Relaxed structures from a DFT study of Sn at the (10-11)[1-210] symmetric tilt grain boundary in hcp Ru

They can include metastable forms and reference structures, such as a clean host or a free molecule. Learned potentials proposed many of the starting structures, and made any amorphous part.

A bicrystal and its third vector (Ru139Sn), relaxed in r2SCAN:
140
Lattice="6.7603 -4.8633 0 6.7603 4.8633 0 0 0 28.9221" pbc="T T T"
Ru 6.082 -2.669 0
Ru 8.788 -2.666 0
Ru 2.025 -0.426 0
Ru 4.73 -0.428 0
Ru 7.434 -0.428 0
Ru 10.139 -0.426 0
Ru 12.842 -0.425 0
Ru 4.73 2.196 0
Ru 7.434 2.196 0
Ru 10.136 2.197 0
Ru 7.434 -4.098 1.887
Ru 3.378 0.765 1.888
Ru 6.082 0.765 1.888
Ru 8.787 0.765 1.888
Ru 11.49 0.766 1.887
Ru 4.73 -1.519 2.277
Ru 7.434 -1.519 2.277
Ru 10.138 -1.519 2.276
Ru 6.082 3.341 2.276
Ru 8.787 3.344 2.276
Ru 6.082 -3.008 3.98
Ru 8.787 -3.01 3.976
Ru 4.73 1.854 3.976
Ru 7.434 1.854 3.976
Ru 10.137 1.854 3.976
Ru 0.672 -0.393 4.296
Ru 3.378 -0.393 4.296
Ru 6.082 -0.393 4.296
Ru 8.786 -0.393 4.296
Ru 11.492 -0.393 4.296
Ru 4.731 -1.88 6.017
Ru 7.434 -1.88 6.017
Ru 10.14 -1.878 6.018
Ru 6.082 2.985 6.022
Ru 8.785 2.986 6.018
Ru 6.082 -4.126 6.365
Ru 2.026 0.741 6.362
Ru 4.731 0.742 6.363
Ru 7.433 0.742 6.363
Ru 10.139 0.741 6.362
Ru 6.083 -0.756 8.077
Ru 3.377 -0.749 8.065
Ru 8.788 -0.749 8.065
Ru 11.488 -0.749 8.067
Ru 7.438 4.114 8.067
Ru 4.728 -2.991 8.412
Ru 7.437 -2.991 8.412
Ru 3.378 1.868 8.412
Ru 6.083 1.864 8.419
Ru 8.787 1.868 8.412
Ru 2.027 0.389 10.145
Ru 4.727 0.382 10.125
Ru 7.438 0.382 10.125
Ru 10.138 0.389 10.145
Ru 12.843 0.368 10.144
Ru 3.376 -1.863 10.45
Ru 6.082 -1.866 10.456
Ru 8.789 -1.863 10.45
Ru 4.723 2.993 10.458
Ru 7.442 2.993 10.458
Ru 4.72 -3.38 12.126
Ru 7.445 -3.38 12.126
Ru 3.368 1.523 12.184
Ru 6.083 1.502 12.152
Ru 8.798 1.523 12.184
Ru 4.714 -0.728 12.497
Ru 7.452 -0.728 12.497
Ru 2.029 -0.782 12.566
Ru 10.136 -0.782 12.566
Ru 6.083 4.084 12.558
Ru 3.307 -2.233 14.461
Sn 6.083 -2.2 14.461
Ru 8.858 -2.233 14.462
Ru 0.679 0.366 14.461
Ru 3.396 0.376 14.461
Ru 8.769 0.376 14.461
Ru 11.486 0.366 14.461
Ru 6.082 0.478 14.461
Ru 4.7 2.645 14.462
Ru 7.465 2.645 14.462
Ru 2.029 -0.782 16.356
Ru 10.135 -0.782 16.356
Ru 4.713 -0.727 16.426
Ru 7.451 -0.728 16.426
Ru 6.082 4.084 16.364
Ru 3.367 1.524 16.738
Ru 8.797 1.523 16.738
Ru 4.72 -3.379 16.797
Ru 7.445 -3.379 16.796
Ru 6.082 1.502 16.77
Ru 3.375 -1.864 18.472
Ru 6.082 -1.866 18.467
Ru 8.789 -1.864 18.472
Ru 4.723 2.994 18.465
Ru 7.441 2.994 18.465
Ru 2.027 0.388 18.777
Ru 4.727 0.382 18.797
Ru 7.437 0.382 18.797
Ru 10.138 0.389 18.777
Ru 12.843 0.368 18.779
Ru 4.728 -2.992 20.51
Ru 7.436 -2.992 20.51
Ru 3.377 1.867 20.511
Ru 6.082 1.863 20.503
Ru 8.787 1.867 20.511
Ru 6.082 -0.757 20.847
Ru 3.376 -0.749 20.857
Ru 8.788 -0.749 20.857
Ru 11.487 -0.75 20.856
Ru 7.437 4.114 20.856
Ru 6.082 -4.125 22.558
Ru 2.026 0.741 22.561
Ru 4.731 0.743 22.56
Ru 7.434 0.743 22.56
Ru 10.139 0.741 22.56
Ru 4.731 -1.879 22.906
Ru 7.434 -1.879 22.906
Ru 10.139 -1.877 22.904
Ru 6.082 2.986 22.901
Ru 8.785 2.986 22.904
Ru 0.673 -0.393 24.627
Ru 3.379 -0.393 24.627
Ru 6.082 -0.394 24.626
Ru 8.786 -0.393 24.627
Ru 11.492 -0.393 24.627
Ru 6.082 -3.009 24.943
Ru 8.787 -3.01 24.947
Ru 4.73 1.854 24.947
Ru 7.434 1.854 24.947
Ru 10.138 1.853 24.947
Ru 4.73 -1.52 26.646
Ru 7.434 -1.52 26.646
Ru 10.138 -1.521 26.647
Ru 6.082 3.34 26.647
Ru 8.787 3.343 26.647
Ru 7.434 -4.098 27.036
Ru 3.378 0.765 27.035
Ru 6.082 0.765 27.035
Ru 8.787 0.765 27.035
Ru 11.49 0.766 27.036

A bicrystal and its third vector (Ru83Sn), relaxed in r2SCAN:
84
Lattice="4.0562 -4.8633 0 4.0562 4.8633 0 -0.0001 -0.0001 28.9611" pbc="T T T"
Ru 3.38 -2.663 0.002
Ru 2.029 -0.419 0.001
Ru 4.732 -0.419 0.002
Ru 7.436 -0.425 0.001
Ru 2.024 2.2 0.002
Ru 4.737 2.2 0.002
Ru 0.678 0.772 1.889
Ru 3.38 0.77 1.889
Ru 6.083 0.772 1.889
Ru 2.028 -1.515 2.276
Ru 4.733 -1.515 2.276
Ru 3.38 3.35 2.28
Ru 3.38 -3.002 3.975
Ru 2.026 1.859 3.979
Ru 4.734 1.859 3.979
Ru 0.675 -0.388 4.297
Ru 3.38 -0.388 4.297
Ru 6.085 -0.388 4.296
Ru 2.026 -1.874 6.02
Ru 4.734 -1.874 6.02
Ru 3.38 2.991 6.02
Ru 2.03 0.746 6.364
Ru 4.73 0.746 6.364
Ru 7.436 0.745 6.363
Ru 0.678 -0.742 8.068
Ru 3.38 -0.749 8.073
Ru 6.083 -0.742 8.068
Ru 4.732 -2.983 8.411
Ru 3.38 1.862 8.42
Ru 6.085 1.88 8.411
Ru 2.022 0.391 10.14
Ru 4.739 0.39 10.14
Ru 7.436 0.386 10.144
Ru 3.38 -1.857 10.454
Ru 6.09 -1.862 10.453
Ru 4.727 3.001 10.453
Ru 4.74 -3.362 12.132
Ru 6.077 1.501 12.132
Ru 3.38 1.507 12.192
Ru 2.012 -0.736 12.517
Ru 4.748 -0.736 12.516
Ru 7.436 -0.773 12.577
Sn 3.38 -2.235 14.482
Ru 6.141 -2.23 14.482
Ru 0.689 0.358 14.482
Ru 3.38 0.428 14.482
Ru 6.071 0.358 14.482
Ru 4.675 2.634 14.482
Ru 7.436 -0.773 16.387
Ru 2.012 -0.737 16.447
Ru 4.748 -0.736 16.448
Ru 4.739 -3.362 16.832
Ru 3.38 1.507 16.772
Ru 6.077 1.501 16.832
Ru 3.38 -1.857 18.51
Ru 6.09 -1.862 18.511
Ru 4.726 3.001 18.511
Ru 2.022 0.39 18.824
Ru 4.738 0.39 18.824
Ru 7.436 0.386 18.82
Ru 3.38 1.862 20.544
Ru 4.731 -2.983 20.553
Ru 6.084 1.88 20.553
Ru 0.677 -0.742 20.896
Ru 3.38 -0.749 20.891
Ru 6.083 -0.742 20.896
Ru 2.03 0.745 22.6
Ru 4.73 0.745 22.6
Ru 7.436 0.745 22.601
Ru 2.026 -1.874 22.944
Ru 4.734 -1.874 22.944
Ru 3.38 2.991 22.944
Ru 0.675 -0.388 24.668
Ru 3.38 -0.388 24.667
Ru 6.085 -0.389 24.668
Ru 3.38 -3.002 24.989
Ru 2.026 1.859 24.985
Ru 4.734 1.859 24.985
Ru 2.027 -1.516 26.689
Ru 4.733 -1.515 26.689
Ru 3.38 3.35 26.684
Ru 0.678 0.772 27.075
Ru 3.38 0.77 27.075
Ru 6.082 0.772 27.075

A bicrystal and its third vector (Ru27Sn), relaxed in r2SCAN:
28
Lattice="2.7041 0 0 -1.352 4.8633 0 0 -0.0002 29.1498" pbc="T T T"
Ru 2.025 2.206 0.001
Ru 0.673 4.45 0.001
Ru 0.673 0.782 1.889
Ru 0.673 3.359 2.277
Ru 2.025 1.871 3.978
Ru -0.679 4.484 4.294
Ru 0.673 3.003 6.02
Ru 2.025 0.761 6.361
Ru -0.679 4.14 8.072
Ru 0.673 1.89 8.41
Ru 2.025 0.406 10.149
Ru -0.679 3.006 10.445
Ru 0.673 1.504 12.163
Ru 0.673 4.163 12.486
Ru 0.673 0.191 14.576
Sn -0.679 2.47 14.576
Ru 0.673 4.164 16.667
Ru 0.673 1.505 16.989
Ru -0.679 3.007 18.707
Ru 2.025 0.407 19.003
Ru 0.673 1.891 20.742
Ru -0.679 4.141 21.08
Ru 2.025 0.761 22.791
Ru 0.673 3.003 23.132
Ru -0.679 4.484 24.858
Ru 2.025 1.871 25.174
Ru 0.673 3.359 26.875
Ru 0.673 0.782 27.263
